Relaxed structures from a DFT study of the Σ75 (7-51)[11-2] symmetric tilt grain boundary in bcc W

They can include metastable forms and reference structures, such as a clean host or a free molecule. Learned potentials proposed many of the starting structures, and made any amorphous part.

One form of the boundary (W138), relaxed in r2SCAN:
138
Lattice="7.7624 0 0 3.8812 11.2041 0 0 0 25.7767" pbc="T T T"
W 6.77 9.132 0.16
W 9.354 10.02 0.326
W 4.175 10.916 0.497
W 2.875 0.609 0.677
W 5.462 1.511 0.863
W 8.061 2.424 1.063
W 2.89 3.32 1.241
W 5.504 4.218 1.441
W 8.067 5.128 1.682
W 2.881 6.027 1.845
W 5.469 6.903 2.048
W 8.038 7.791 2.227
W 10.618 8.682 2.371
W 5.443 9.563 2.524
W 8.025 10.465 2.685
W 6.751 0.187 2.846
W 1.568 1.081 3.043
W 4.174 1.974 3.2
W 6.828 2.876 3.452
W 1.66 3.748 3.617
W 4.277 4.618 3.733
W 6.783 5.59 4.139
W 9.321 6.49 4.293
W 4.105 7.375 4.523
W 6.641 8.252 4.689
W 9.218 9.164 4.756
W 4.052 10.083 4.829
W 6.625 10.992 4.962
W 5.385 0.717 5.088
W 8.217 1.512 5.598
W 3.068 2.32 5.741
W 5.726 3.279 5.836
W 8.35 4.15 5.931
W 3.245 5.006 5.95
W 5.146 9.195 7.009
W 7.781 10.036 6.973
W 10.432 10.905 6.974
W 10.285 8.199 7.086
W 7.644 7.361 7.16
W 5.035 6.575 7.359
W 2.152 5.713 7.996
W 4.7 3.932 8.14
W 7.285 4.819 8.085
W 2.122 3.012 8.184
W 7.353 2.13 8.307
W 4.83 1.224 8.547
W 2.3 0.318 8.696
W 3.698 10.514 9.16
W 8.845 9.648 9.261
W 6.239 8.769 9.367
W 3.638 7.858 9.569
W 8.731 7.024 9.824
W 6.135 6.123 9.978
W 3.56 5.201 10.184
W 8.713 4.284 10.355
W 6.13 3.399 10.506
W 3.552 2.513 10.636
W 0.987 1.623 10.792
W 6.163 0.746 11.004
W 7.471 11.052 11.162
W 4.917 10.133 11.407
W 10.071 9.23 11.601
W 7.467 8.344 11.782
W 4.873 7.436 11.971
W 2.285 6.534 12.17
W 7.453 5.64 12.348
W 4.876 4.74 12.539
W 2.289 3.846 12.701
W 7.462 2.96 12.877
W 4.873 2.073 13.049
W 2.289 1.184 13.214
W 7.468 0.288 13.385
W 8.769 10.595 13.566
W 6.181 9.693 13.751
W 3.582 8.78 13.952
W 8.754 7.884 14.13
W 6.139 6.986 14.329
W 3.577 6.076 14.571
W 8.763 5.178 14.734
W 6.174 4.301 14.936
W 3.606 3.413 15.115
W 1.025 2.522 15.26
W 6.201 1.641 15.412
W 3.619 0.739 15.573
W 4.892 11.017 15.735
W 10.075 10.123 15.931
W 7.469 9.23 16.088
W 4.816 8.328 16.34
W 9.983 7.456 16.505
W 7.367 6.586 16.622
W 4.861 5.614 17.027
W 2.323 4.714 17.181
W 7.539 3.829 17.412
W 2.425 2.04 17.644
W 5.003 2.952 17.577
W 7.591 1.121 17.717
W 5.018 0.212 17.851
W 6.259 10.487 17.977
W 3.426 9.692 18.487
W 8.575 8.884 18.629
W 5.918 7.925 18.724
W 8.398 6.198 18.838
W 3.294 7.054 18.819
W 1.212 0.299 19.863
W 3.863 1.168 19.861
W 6.498 2.009 19.898
W 1.359 3.005 19.974
W 4 3.843 20.049
W 6.609 4.629 20.247
W 9.491 5.491 20.884
W 4.359 6.385 20.974
W 6.944 7.272 21.028
W 9.522 8.192 21.072
W 4.291 9.074 21.195
W 6.814 9.98 21.435
W 9.344 10.886 21.584
W 7.946 0.69 22.049
W 2.799 1.556 22.149
W 5.404 2.435 22.255
W 8.006 3.346 22.457
W 2.912 4.18 22.713
W 5.509 5.081 22.866
W 8.084 6.003 23.073
W 2.931 6.92 23.244
W 5.514 7.805 23.395
W 8.092 8.691 23.524
W 10.656 9.581 23.681
W 5.48 10.458 23.893
W 4.173 0.152 24.05
W 6.726 1.071 24.295
W 1.573 1.974 24.49
W 4.176 2.86 24.671
W 6.771 3.768 24.859
W 9.359 4.67 25.058
W 4.19 5.564 25.236
W 6.768 6.464 25.427
W 9.354 7.358 25.589
W 4.181 8.244 25.765

One form of the boundary (W138), relaxed in r2SCAN:
138
Lattice="7.7624 0 0 3.8812 11.2041 0 0 0 25.8558" pbc="T T T"
W 6.178 8.143 0.012
W 8.776 9.043 0.207
W 3.615 9.94 0.395
W 6.189 10.847 0.598
W 4.887 0.536 0.763
W 7.47 1.433 0.939
W 2.286 2.327 1.111
W 4.874 3.219 1.277
W 7.463 4.109 1.443
W 2.281 5.008 1.619
W 4.88 5.916 1.804
W 7.464 6.802 2.007
W 10.06 7.702 2.181
W 4.922 8.594 2.404
W 7.505 9.472 2.575
W 10.13 10.379 2.742
W 1.019 0.104 2.997
W 3.581 1.012 3.161
W 6.148 1.884 3.349
W 8.706 2.785 3.488
W 3.521 3.68 3.624
W 6.117 4.572 3.78
W 8.668 5.484 3.978
W 3.517 6.407 4.109
W 6.28 7.233 4.522
W 8.882 8.064 4.677
W 3.736 8.999 4.794
W 6.331 9.891 4.899
W 8.942 10.745 4.955
W 7.466 0.654 5.476
W 2.21 1.561 5.579
W 4.716 2.492 5.873
W 7.243 3.403 5.883
W 2.068 4.282 5.896
W 4.719 5.226 5.925
W 4.043 0.086 7.09
W 7.882 8.544 7.136
W 10.436 9.492 7.133
W 5.261 10.391 7.13
W 5.347 7.67 7.181
W 2.841 6.741 7.458
W 8.092 5.8 7.591
W 5.65 4.751 8.121
W 3.045 3.922 8.211
W 8.189 3.026 8.306
W 5.581 2.11 8.479
W 2.816 1.316 8.865
W 0.209 0.41 9.009
W 9.299 10.667 9.211
W 6.686 9.757 9.337
W 4.11 8.869 9.468
W 9.305 7.977 9.589
W 6.748 7.094 9.727
W 4.174 6.222 9.936
W 9.366 5.316 10.101
W 6.817 4.401 10.368
W 4.205 3.506 10.568
W 1.584 2.632 10.766
W 6.749 1.712 10.963
W 4.16 0.819 11.159
W 5.445 11.115 11.333
W 10.629 10.21 11.515
W 8.036 9.309 11.666
W 5.453 8.42 11.833
W 2.865 7.528 11.998
W 8.049 6.642 12.168
W 5.468 5.751 12.349
W 2.888 4.857 12.536
W 8.063 3.963 12.742
W 5.466 3.061 12.94
W 2.867 2.161 13.135
W 8.029 1.264 13.323
W 5.454 0.357 13.526
W 6.756 10.668 13.691
W 4.173 9.771 13.867
W 9.358 8.877 14.038
W 6.77 7.986 14.205
W 4.181 7.095 14.371
W 9.363 6.196 14.547
W 6.764 5.288 14.732
W 4.18 4.402 14.935
W 1.584 3.503 15.109
W 6.721 2.61 15.331
W 4.139 1.732 15.503
W 1.513 0.825 15.669
W 10.625 11.1 15.925
W 8.062 10.192 16.089
W 5.496 9.32 16.277
W 2.938 8.419 16.416
W 8.123 7.524 16.552
W 5.526 6.632 16.708
W 2.976 5.72 16.906
W 8.127 4.797 17.037
W 5.364 3.972 17.45
W 2.762 3.141 17.605
W 7.908 2.205 17.722
W 5.313 1.313 17.827
W 2.701 0.459 17.883
W 4.177 10.55 18.404
W 9.434 9.643 18.507
W 9.576 6.922 18.824
W 4.401 7.801 18.811
W 6.928 8.712 18.801
W 6.925 5.978 18.853
W 7.6 11.119 20.018
W 6.382 0.813 20.058
W 1.207 1.713 20.061
W 3.761 2.66 20.063
W 6.297 3.534 20.109
W 8.802 4.463 20.386
W 3.552 5.404 20.519
W 5.994 6.453 21.049
W 8.598 7.282 21.139
W 3.455 8.178 21.233
W 6.062 9.094 21.407
W 8.828 9.888 21.793
W 11.435 10.794 21.937
W 2.345 0.537 22.139
W 4.958 1.448 22.265
W 7.533 2.335 22.396
W 2.339 3.227 22.516
W 4.895 4.111 22.655
W 7.469 4.982 22.864
W 2.277 5.888 23.029
W 4.827 6.803 23.296
W 7.439 7.698 23.496
W 10.06 8.572 23.694
W 4.895 9.492 23.891
W 7.483 10.385 24.087
W 6.199 0.089 24.261
W 1.014 0.994 24.442
W 3.607 1.895 24.594
W 6.19 2.784 24.761
W 8.779 3.676 24.926
W 3.595 4.562 25.096
W 6.176 5.453 25.277
W 8.755 6.347 25.464
W 3.58 7.241 25.67

One form of the boundary (W138), relaxed in r2SCAN:
138
Lattice="7.7624 0 0 3.8812 11.2041 0 0 0 25.7942" pbc="T T T"
W 4.761 10.795 0.029
W 3.473 0.487 0.225
W 6.052 1.38 0.407
W 0.877 2.268 0.584
W 3.469 3.155 0.763
W 6.052 4.049 0.931
W 8.635 4.946 1.104
W 3.457 5.842 1.26
W 6.034 6.752 1.45
W 8.633 7.662 1.633
W 3.466 8.563 1.817
W 6.067 9.47 2.01
W 8.648 10.366 2.25
W 7.342 0.058 2.431
W 2.166 0.936 2.64
W 4.742 1.817 2.82
W 7.324 2.704 2.983
W 2.142 3.584 3.14
W 4.736 4.481 3.283
W 7.317 5.4 3.44
W 9.922 6.314 3.594
W 4.751 7.205 3.783
W 7.353 8.149 3.971
W 9.999 9.008 4.189
W 4.839 9.879 4.337
W 7.37 10.824 4.717
W 6.033 0.513 4.887
W 0.828 1.388 5.143
W 3.372 2.256 5.311
W 5.947 3.165 5.388
W 8.533 4.077 5.462
W 3.389 4.993 5.548
W 5.955 5.951 5.731
W 8.559 6.836 5.835
W 3.64 7.609 6.275
W 6.303 8.585 6.441
W 8.932 9.415 6.537
W 3.834 10.244 6.589
W 7.14 4.836 7.645
W 1.921 3.057 7.708
W 4.522 3.984 7.667
W 2.028 5.749 7.653
W 4.447 1.28 7.813
W 7.061 2.124 7.757
W 1.818 0.428 8.101
W 10.611 10.804 8.737
W 8.001 9.887 8.824
W 2.864 8.13 8.94
W 5.395 9.019 8.857
W 8.101 7.211 9.203
W 5.58 6.307 9.331
W 3.116 5.285 9.789
W 8.261 4.401 9.886
W 5.661 3.508 9.98
W 3.059 2.596 10.117
W 8.225 1.748 10.292
W 5.554 0.899 10.568
W 6.841 11.186 10.722
W 4.27 10.28 10.933
W 9.431 9.38 11.131
W 6.841 8.492 11.274
W 4.277 7.597 11.422
W 9.459 6.721 11.62
W 6.887 5.812 11.779
W 4.341 4.894 12.014
W 1.73 3.982 12.19
W 6.903 3.091 12.358
W 4.297 2.194 12.551
W 1.708 1.3 12.728
W 6.883 0.409 12.926
W 8.171 10.717 13.122
W 5.592 9.824 13.304
W 10.766 8.936 13.482
W 8.175 8.049 13.66
W 5.592 7.155 13.828
W 3.009 6.258 14.001
W 8.187 5.362 14.157
W 5.61 4.452 14.347
W 3.011 3.542 14.53
W 8.178 2.641 14.714
W 5.577 1.734 14.907
W 2.995 0.838 15.147
W 4.302 11.146 15.329
W 9.477 10.268 15.537
W 6.902 9.387 15.717
W 4.32 8.5 15.88
W 9.502 7.62 16.037
W 6.908 6.723 16.18
W 4.327 5.804 16.337
W 1.722 4.89 16.491
W 6.892 3.999 16.68
W 4.291 3.055 16.869
W 1.645 2.196 17.086
W 6.804 1.325 17.234
W 4.274 0.38 17.614
W 5.61 10.691 17.784
W 10.815 9.816 18.04
W 8.271 8.948 18.208
W 5.696 8.039 18.285
W 8.255 6.211 18.445
W 3.111 7.127 18.359
W 5.688 5.253 18.629
W 3.085 4.368 18.733
W 8.004 3.595 19.172
W 5.341 2.619 19.338
W 2.711 1.789 19.434
W 7.81 0.96 19.486
W 4.504 6.368 20.542
W 9.616 5.455 20.55
W 7.122 7.22 20.564
W 9.722 8.147 20.606
W 4.582 9.08 20.654
W 7.196 9.925 20.71
W 9.826 10.776 20.999
W 1.033 0.4 21.635
W 3.643 1.317 21.721
W 6.248 2.185 21.754
W 8.78 3.074 21.837
W 3.542 3.993 22.1
W 6.064 4.897 22.229
W 8.527 5.919 22.686
W 3.382 6.803 22.784
W 5.983 7.696 22.877
W 8.585 8.609 23.014
W 3.418 9.456 23.189
W 6.089 10.305 23.465
W 4.803 0.018 23.619
W 7.374 0.924 23.83
W 2.213 1.824 24.028
W 4.802 2.712 24.171
W 7.367 3.607 24.319
W 2.185 4.483 24.517
W 4.757 5.392 24.676
W 7.302 6.31 24.911
W 9.913 7.222 25.087
W 4.741 8.113 25.255
W 7.347 9.01 25.448
W 9.936 9.904 25.626

The cleaved cell (W138), relaxed in r2SCAN:
138
Lattice="7.7624 0 0 3.8812 11.2041 0 0 0 38.7767" pbc="T T F"
W 10.095 10.938 6.929
W 7.565 10.064 7.097
W 4.961 9.195 7.234
W 10.125 8.355 7.387
W 7.527 7.456 7.554
W 4.908 6.576 7.721
W 2.315 5.682 7.9
W 7.474 4.782 8.083
W 4.901 3.896 8.25
W 2.301 2.996 8.443
W 7.458 2.111 8.57
W 4.88 1.202 8.688
W 2.294 0.308 8.875
W 11.36 10.61 9.088
W 8.76 9.689 9.31
W 6.179 8.797 9.486
W 3.596 7.901 9.677
W 8.774 6.995 9.853
W 6.187 6.104 10.025
W 3.596 5.208 10.203
W 8.763 4.309 10.386
W 6.167 3.416 10.556
W 3.574 2.528 10.737
W 0.985 1.631 10.92
W 6.157 0.74 11.103
W 7.457 11.055 11.282
W 4.881 10.152 11.482
W 10.066 9.251 11.675
W 7.474 8.345 11.862
W 4.882 7.442 12.051
W 2.298 6.543 12.236
W 7.473 5.647 12.415
W 4.89 4.759 12.604
W 2.308 3.867 12.78
W 7.481 2.98 12.955
W 4.894 2.091 13.133
W 2.304 1.197 13.307
W 7.476 0.298 13.478
W 8.774 10.6 13.653
W 6.178 9.697 13.829
W 3.583 8.788 14.03
W 8.758 7.892 14.203
W 6.145 6.997 14.403
W 3.583 6.086 14.641
W 8.767 5.191 14.81
W 6.178 4.316 15.019
W 3.612 3.43 15.199
W 1.031 2.54 15.343
W 6.206 1.654 15.495
W 3.621 0.75 15.653
W 4.895 11.024 15.81
W 10.077 10.13 16.007
W 7.474 9.238 16.166
W 4.818 8.332 16.417
W 9.987 7.459 16.58
W 7.373 6.596 16.697
W 4.871 5.62 17.114
W 2.332 4.72 17.265
W 7.548 3.832 17.494
W 2.434 2.04 17.721
W 5.012 2.953 17.658
W 7.602 1.124 17.794
W 5.03 0.213 17.93
W 6.267 10.489 18.054
W 3.433 9.697 18.558
W 8.576 8.89 18.707
W 5.915 7.931 18.805
W 8.393 6.209 18.917
W 3.289 7.064 18.898
W 1.211 0.296 19.94
W 3.864 1.161 19.937
W 6.501 1.999 19.973
W 1.363 2.993 20.055
W 4.006 3.831 20.13
W 6.618 4.618 20.313
W 9.504 5.48 20.95
W 4.371 6.372 21.04
W 6.95 7.263 21.101
W 9.528 8.18 21.151
W 4.303 9.063 21.271
W 6.824 9.97 21.506
W 9.353 10.876 21.652
W 7.95 0.682 22.128
W 2.804 1.543 22.227
W 5.408 2.426 22.331
W 8.01 3.338 22.531
W 2.915 4.171 22.786
W 5.511 5.073 22.942
W 8.086 5.993 23.141
W 2.936 6.914 23.309
W 5.519 7.803 23.46
W 8.098 8.689 23.592
W 10.663 9.579 23.754
W 5.486 10.454 23.969
W 4.182 0.146 24.129
W 6.731 1.066 24.377
W 1.58 1.963 24.569
W 4.18 2.848 24.748
W 6.771 3.755 24.932
W 9.366 4.653 25.124
W 4.198 5.554 25.298
W 6.781 6.456 25.482
W 9.371 7.352 25.65
W 4.198 8.242 25.831
W 6.789 9.134 26.003
W 9.369 10.023 26.178
W 4.187 10.913 26.363
W 2.892 0.603 26.54
W 5.474 1.501 26.727
W 8.067 2.407 26.912
W 2.896 3.31 27.103
W 5.479 4.209 27.293
W 8.051 5.112 27.5
W 2.871 6.002 27.676
W 5.461 6.893 27.859
W 8.052 7.791 28.043
W 10.645 8.679 28.223
W 5.48 9.573 28.394
W 8.074 10.472 28.576
W 6.783 0.162 28.754
W 1.608 1.054 28.925
W 4.192 1.959 29.1
W 6.775 2.854 29.292
W 1.593 3.746 29.467
W 4.195 4.668 29.69
W 6.774 5.571 29.903
W 9.36 6.466 30.091
W 4.174 7.373 30.208
W 6.778 8.261 30.334
W 9.376 9.16 30.53
W 4.187 10.047 30.695
W 6.791 10.949 30.881
W 5.504 0.635 31.058
W 8.123 1.514 31.225
W 2.958 2.415 31.39
W 5.557 3.254 31.546
W 8.159 4.122 31.678
W 2.931 4.996 31.848
